Relaxed surfaces of VSe5 (Cmcm)

Miller indices refer to the conventional cell with roughly a = 3.6 Å, b = 15.1 Å, c = 12.1 Å. A slab's termination, or an adsorbate's site, needn't be the most stable one. Unless it was free, the lattice is the bulk crystal's, which may come from another functional.

A (010) slab (80 Se and 16 V atoms), relaxed in RPBE:
96
Lattice="12.4978 0 0 4.0495 13.6243 0 0 0 26.1395" pbc="T T F"
Se 4.959 2.117 6.227
Se 2.745 2.777 6.227
Se 5.974 5.524 6.168
Se 3.755 6.182 6.168
Se 6.984 8.929 6.227
Se 4.769 9.589 6.227
Se 7.999 12.336 6.168
Se 5.78 12.994 6.168
Se 11.114 5.853 7.645
Se 13.139 12.665 7.645
Se 10.101 2.447 7.696
Se 12.126 9.259 7.696
V 3.334 0.709 7.751
V 4.37 4.185 7.751
V 5.359 7.521 7.751
V 6.395 10.997 7.751
Se 11.689 0.123 8.206
Se 7.496 1.357 8.204
Se 12.706 3.537 8.204
Se 8.513 4.771 8.206
Se 13.714 6.935 8.206
Se 9.521 8.169 8.204
Se 14.731 10.349 8.204
Se 10.538 11.583 8.206
Se 5.439 0.123 9.131
Se 1.247 1.357 9.133
Se 6.457 3.537 9.132
Se 2.265 4.771 9.131
Se 7.464 6.935 9.131
Se 3.272 8.169 9.133
Se 8.482 10.349 9.132
Se 4.29 11.583 9.131
V 9.583 0.709 9.585
Se 3.852 2.447 9.641
V 10.619 4.185 9.585
V 11.608 7.521 9.585
Se 5.877 9.259 9.641
V 12.643 10.997 9.585
Se 4.865 5.853 9.691
Se 6.89 12.665 9.691
Se 11.208 2.117 11.109
Se 8.994 2.777 11.109
Se 13.233 8.929 11.109
Se 11.018 9.589 11.109
Se 12.223 5.523 11.168
Se 10.004 6.182 11.168
Se 14.248 12.336 11.168
Se 12.029 12.994 11.168
Se 4.521 0.62 14.971
Se 2.302 1.279 14.971
Se 5.531 4.026 15.03
Se 3.317 4.685 15.03
Se 6.546 7.432 14.971
Se 4.327 8.091 14.971
Se 7.556 10.838 15.03
Se 5.341 11.498 15.03
Se 9.66 0.95 16.448
Se 11.685 7.762 16.448
Se 10.672 4.356 16.499
Se 12.697 11.168 16.499
V 3.906 2.618 16.554
V 4.942 6.094 16.554
V 5.931 9.43 16.554
V 6.966 12.906 16.554
Se 12.26 2.032 17.009
Se 8.068 3.266 17.007
Se 13.278 5.446 17.007
Se 9.086 6.68 17.009
Se 14.285 8.844 17.009
Se 10.093 10.078 17.007
Se 15.302 12.258 17.007
Se 11.11 13.492 17.009
Se 6.012 2.032 17.934
Se 1.819 3.266 17.935
Se 7.029 5.446 17.936
Se 2.836 6.68 17.934
Se 8.037 8.844 17.934
Se 3.844 10.078 17.935
Se 9.054 12.258 17.936
Se 4.861 13.492 17.934
V 10.155 2.618 18.389
Se 4.424 4.356 18.444
V 11.191 6.094 18.388
V 12.18 9.43 18.389
Se 6.448 11.168 18.444
V 13.215 12.906 18.388
Se 3.411 0.95 18.494
Se 5.436 7.762 18.494
Se 11.78 4.026 19.913
Se 9.566 4.685 19.913
Se 13.805 10.838 19.913
Se 11.59 11.498 19.913
Se 10.77 0.62 19.972
Se 8.551 1.279 19.972
Se 12.795 7.432 19.972
Se 10.576 8.091 19.972

A (010) slab with H added as an adsorbate (1 H, 80 Se and 16 V atoms), relaxed in RPBE with the first 60 atoms held:
97
Lattice="12.4978 0 0 4.0495 13.6243 0 0 0 26.1395" pbc="T T F"
Se 5.974 5.524 4.918
Se 3.755 6.182 4.918
Se 7.999 12.336 4.918
Se 5.78 12.994 4.918
Se 4.959 2.117 4.977
Se 2.745 2.777 4.977
Se 6.984 8.929 4.977
Se 4.769 9.589 4.977
Se 10.101 2.447 6.446
Se 11.114 5.853 6.395
Se 12.126 9.259 6.446
Se 13.139 12.665 6.395
V 3.334 0.709 6.501
V 4.37 4.185 6.501
V 5.359 7.521 6.501
V 6.395 10.997 6.501
Se 11.689 0.123 6.956
Se 7.496 1.357 6.954
Se 12.706 3.537 6.954
Se 8.513 4.771 6.956
Se 13.714 6.935 6.956
Se 9.521 8.169 6.954
Se 14.731 10.349 6.954
Se 10.538 11.583 6.956
Se 5.439 0.123 7.881
Se 1.247 1.357 7.883
Se 6.457 3.537 7.882
Se 2.265 4.771 7.881
Se 7.464 6.935 7.881
Se 3.272 8.169 7.883
Se 8.482 10.349 7.882
Se 4.29 11.583 7.881
V 9.583 0.709 8.335
V 10.619 4.185 8.335
V 11.608 7.521 8.335
V 12.643 10.997 8.335
Se 3.852 2.447 8.391
Se 4.865 5.853 8.441
Se 5.877 9.259 8.391
Se 6.89 12.665 8.441
Se 11.208 2.117 9.859
Se 8.994 2.777 9.859
Se 12.223 5.523 9.918
Se 10.004 6.182 9.918
Se 13.233 8.929 9.859
Se 11.018 9.589 9.859
Se 14.248 12.336 9.918
Se 12.029 12.994 9.918
Se 4.521 0.62 13.721
Se 2.302 1.279 13.721
Se 6.546 7.432 13.721
Se 4.327 8.091 13.721
Se 5.531 4.026 13.78
Se 3.317 4.685 13.78
Se 7.556 10.838 13.78
Se 5.341 11.498 13.78
Se 9.66 0.95 15.198
Se 10.672 4.356 15.249
Se 11.685 7.762 15.198
Se 12.697 11.168 15.249
V 3.919 2.617 15.311
V 4.913 6.132 15.334
V 5.938 9.441 15.293
V 6.963 12.908 15.311
Se 8.132 3.042 15.606
Se 13.257 5.428 15.734
Se 14.277 8.839 15.732
Se 15.288 12.367 15.693
Se 12.294 2.065 15.755
Se 9.106 6.682 15.759
Se 10.091 10.059 15.764
Se 11.075 13.404 15.762
Se 6.065 2.004 16.635
Se 1.833 3.246 16.701
Se 7.046 5.438 16.696
Se 2.771 6.645 16.667
Se 8.044 8.884 16.687
Se 3.832 10.038 16.661
Se 9.032 12.255 16.714
Se 4.845 13.486 16.678
V 10.175 2.598 17.122
V 11.191 6.084 17.135
V 12.185 9.424 17.137
V 13.209 12.903 17.132
Se 3.418 0.959 17.249
Se 4.388 4.389 17.199
Se 6.467 11.16 17.194
Se 5.238 7.923 17.273
H 6.809 6.518 17.774
Se 9.538 4.658 18.615
Se 13.839 10.831 18.626
Se 10.769 0.609 18.716
Se 8.549 1.278 18.7
Se 11.763 4.025 18.673
Se 12.804 7.424 18.715
Se 10.584 8.082 18.725
Se 11.62 11.48 18.685

A (010) slab with H added as an adsorbate (1 H, 80 Se and 16 V atoms, net moment 0.1 μB), relaxed in RPBE with the first 60 atoms held:
97
Lattice="12.4978 0 0 4.0495 13.6243 0 0 0 26.1395" pbc="T T F"
Se 5.974 5.524 4.918
Se 3.755 6.182 4.918
Se 7.999 12.336 4.918
Se 5.78 12.994 4.918
Se 4.959 2.117 4.977
Se 2.745 2.777 4.977
Se 6.984 8.929 4.977
Se 4.769 9.589 4.977
Se 10.101 2.447 6.446
Se 11.114 5.853 6.395
Se 12.126 9.259 6.446
Se 13.139 12.665 6.395
V 3.334 0.709 6.501
V 4.37 4.185 6.501
V 5.359 7.521 6.501
V 6.395 10.997 6.501
Se 11.689 0.123 6.956
Se 7.496 1.357 6.954
Se 12.706 3.537 6.954
Se 8.513 4.771 6.956
Se 13.714 6.935 6.956
Se 9.521 8.169 6.954
Se 14.731 10.349 6.954
Se 10.538 11.583 6.956
Se 5.439 0.123 7.881
Se 1.247 1.357 7.883
Se 6.457 3.537 7.882
Se 2.265 4.771 7.881
Se 7.464 6.935 7.881
Se 3.272 8.169 7.883
Se 8.482 10.349 7.882
Se 4.29 11.583 7.881
V 9.583 0.709 8.335
V 10.619 4.185 8.335
V 11.608 7.521 8.335
V 12.643 10.997 8.335
Se 3.852 2.447 8.391
Se 4.865 5.853 8.441
Se 5.877 9.259 8.391
Se 6.89 12.665 8.441
Se 11.208 2.117 9.859
Se 8.994 2.777 9.859
Se 12.223 5.523 9.918
Se 10.004 6.182 9.918
Se 13.233 8.929 9.859
Se 11.018 9.589 9.859
Se 14.248 12.336 9.918
Se 12.029 12.994 9.918
Se 4.521 0.62 13.721
Se 2.302 1.279 13.721
Se 6.546 7.432 13.721
Se 4.327 8.091 13.721
Se 5.531 4.026 13.78
Se 3.317 4.685 13.78
Se 7.556 10.838 13.78
Se 5.341 11.498 13.78
Se 9.66 0.95 15.198
Se 10.672 4.356 15.249
Se 11.685 7.762 15.198
Se 12.697 11.168 15.249
V 3.907 2.591 15.324
V 4.951 6.116 15.324
V 5.933 9.436 15.309
V 6.96 12.902 15.309
Se 12.209 2.013 15.712
Se 8.122 3.25 15.708
Se 13.221 5.463 15.724
Se 9.133 6.709 15.71
Se 14.273 8.888 15.728
Se 11.117 13.443 15.726
Se 10.08 10.069 15.761
Se 15.314 12.269 15.759
Se 6.068 1.932 16.617
Se 7.123 5.508 16.622
Se 2.775 6.785 16.643
Se 1.721 3.2 16.652
Se 8.026 8.868 16.695
Se 3.872 10.085 16.7
Se 9.019 12.256 16.704
Se 4.867 13.474 16.695
V 10.156 2.617 17.134
V 11.18 6.097 17.135
V 12.17 9.432 17.135
V 13.22 12.904 17.133
Se 3.407 0.942 17.247
Se 4.296 4.392 17.247
Se 5.426 7.772 17.246
Se 6.452 11.167 17.209
H 5.589 4.028 17.941
Se 9.555 4.69 18.646
Se 10.764 0.621 18.723
Se 8.541 1.277 18.705
Se 11.775 4.026 18.654
Se 12.794 7.434 18.711
Se 10.572 8.095 18.722
Se 13.804 10.839 18.659
Se 11.588 11.498 18.66
